Relaxed structures: BaLaTi2N5

A uniaxial stress strained BaLaTi2N5 along [001]. Positive strain is tensile. Indices refer to the conventional cell of the ordered crystal (P4/mmm). The atoms and the rest of the lattice relaxed, so that the only stress is the imposed one.

BaLaTi2N5 (P4/mmm), relaxed in BEEF-vdW (VASP):
{"group": "P4/mmm", "cell": {"a": 4.005, "c": 8.177}, "sites": [["Ba", "1a", 0, 0, 0], ["La", "1b", 0, 0, 0.5], ["N", "1c", 0.5, 0.5, 0], ["N", "4i", 0, 0.5, 0.2941], ["Ti", "2h", 0.5, 0.5, 0.234]]}

BaLaTi2N5 (P4/mmm), relaxed in WC (Quantum ESPRESSO):
{"group": "P4/mmm", "cell": {"a": 3.956, "c": 8.058}, "sites": [["Ba", "1a", 0, 0, 0], ["La", "1b", 0, 0, 0.5], ["N", "1c", 0.5, 0.5, 0], ["N", "4i", 0, 0.5, 0.2953], ["Ti", "2h", 0.5, 0.5, 0.2358]]}

BaLaTi2N5 (P4/mmm), relaxed in LAK (VASP):
{"group": "P4/mmm", "cell": {"a": 4.013, "c": 8.265}, "sites": [["Ba", "1a", 0, 0, 0], ["La", "1b", 0, 0, 0.5], ["N", "1c", 0.5, 0.5, 0], ["N", "4i", 0, 0.5, 0.2931], ["Ti", "2h", 0.5, 0.5, 0.232]]}

BaLaTi2N5 (P4/mmm), +0.5% uniaxial strain along [001], relaxed in r2SCAN (VASP):
{"group": "P4/mmm", "cell": {"a": 3.972, "c": 8.181}, "sites": [["Ba", "1a", 0, 0, 0], ["La", "1b", 0, 0, 0.5], ["N", "1c", 0.5, 0.5, 0], ["N", "4i", 0, 0.5, 0.2941], ["Ti", "2h", 0.5, 0.5, 0.2333]]}

BaLaTi2N5 (P4/mmm), +0.5% uniaxial strain along [001], relaxed in PBEsol (VASP):
{"group": "P4/mmm", "cell": {"a": 3.941, "c": 8.079}, "sites": [["Ba", "1a", 0, 0, 0], ["La", "1b", 0, 0, 0.5], ["N", "1c", 0.5, 0.5, 0], ["N", "4i", 0, 0.5, 0.2955], ["Ti", "2h", 0.5, 0.5, 0.2354]]}

BaLaTi2N5 (P4/mmm), +1% uniaxial strain along [001], relaxed in r2SCAN (VASP):
{"group": "P4/mmm", "cell": {"a": 3.967, "c": 8.222}, "sites": [["Ba", "1a", 0, 0, 0], ["La", "1b", 0, 0, 0.5], ["N", "1c", 0.5, 0.5, 0], ["N", "4i", 0, 0.5, 0.294], ["Ti", "2h", 0.5, 0.5, 0.2327]]}

BaLaTi2N5 (P4/mmm), +1% uniaxial strain along [001], relaxed in PBEsol (VASP):
{"group": "P4/mmm", "cell": {"a": 3.937, "c": 8.12}, "sites": [["Ba", "1a", 0, 0, 0], ["La", "1b", 0, 0, 0.5], ["N", "1c", 0.5, 0.5, 0], ["N", "4i", 0, 0.5, 0.2955], ["Ti", "2h", 0.5, 0.5, 0.2347]]}

BaLaTi2N5 (P4/mmm), +1.5% uniaxial strain along [001], relaxed in r2SCAN (VASP):
{"group": "P4/mmm", "cell": {"a": 3.963, "c": 8.262}, "sites": [["Ba", "1a", 0, 0, 0], ["La", "1b", 0, 0, 0.5], ["N", "1c", 0.5, 0.5, 0], ["N", "4i", 0, 0.5, 0.2939], ["Ti", "2h", 0.5, 0.5, 0.2322]]}

BaLaTi2N5 (P4/mmm), +1.5% uniaxial strain along [001], relaxed in PBEsol (VASP):
{"group": "P4/mmm", "cell": {"a": 3.932, "c": 8.16}, "sites": [["Ba", "1a", 0, 0, 0], ["La", "1b", 0, 0, 0.5], ["N", "1c", 0.5, 0.5, 0], ["N", "4i", 0, 0.5, 0.2954], ["Ti", "2h", 0.5, 0.5, 0.2341]]}

BaLaTi2N5 (P4/mmm), +1.5% uniaxial strain along [001], relaxed in BEEF-vdW (VASP):
{"group": "P4/mmm", "cell": {"a": 3.991, "c": 8.3}, "sites": [["Ba", "1a", 0, 0, 0], ["La", "1b", 0, 0, 0.5], ["N", "1c", 0.5, 0.5, 0], ["N", "4i", 0, 0.5, 0.2939], ["Ti", "2h", 0.5, 0.5, 0.2322]]}

BaLaTi2N5 (P4/mmm), +1.5% uniaxial strain along [001], relaxed in WC (Quantum ESPRESSO):
{"group": "P4/mmm", "cell": {"a": 3.942, "c": 8.179}, "sites": [["Ba", "1a", 0, 0, 0], ["La", "1b", 0, 0, 0.5], ["N", "1c", 0.5, 0.5, 0], ["N", "4i", 0, 0.5, 0.2951], ["Ti", "2h", 0.5, 0.5, 0.234]]}

BaLaTi2N5 (P4/mmm), +1.5% uniaxial strain along [001], relaxed in LAK (VASP):
{"group": "P4/mmm", "cell": {"a": 3.999, "c": 8.389}, "sites": [["Ba", "1a", 0, 0, 0], ["La", "1b", 0, 0, 0.5], ["N", "1c", 0.5, 0.5, 0], ["N", "4i", 0, 0.5, 0.293], ["Ti", "2h", 0.5, 0.5, 0.2306]]}

BaLaTi2N5 (P4/mmm), +1.5% uniaxial strain along [001], other dimensions held, relaxed in r2SCAN (VASP):
{"group": "P4/mmm", "cell": {"a": 3.976, "c": 8.262}, "sites": [["Ba", "1a", 0, 0, 0], ["La", "1b", 0, 0, 0.5], ["N", "1c", 0.5, 0.5, 0], ["N", "4i", 0, 0.5, 0.2937], ["Ti", "2h", 0.5, 0.5, 0.2322]]}

BaLaTi2N5 (P4/mmm), +1.5% uniaxial strain along [001], other dimensions held, relaxed in PBEsol (VASP):
{"group": "P4/mmm", "cell": {"a": 3.946, "c": 8.16}, "sites": [["Ba", "1a", 0, 0, 0], ["La", "1b", 0, 0, 0.5], ["N", "1c", 0.5, 0.5, 0], ["N", "4i", 0, 0.5, 0.2952], ["Ti", "2h", 0.5, 0.5, 0.2342]]}
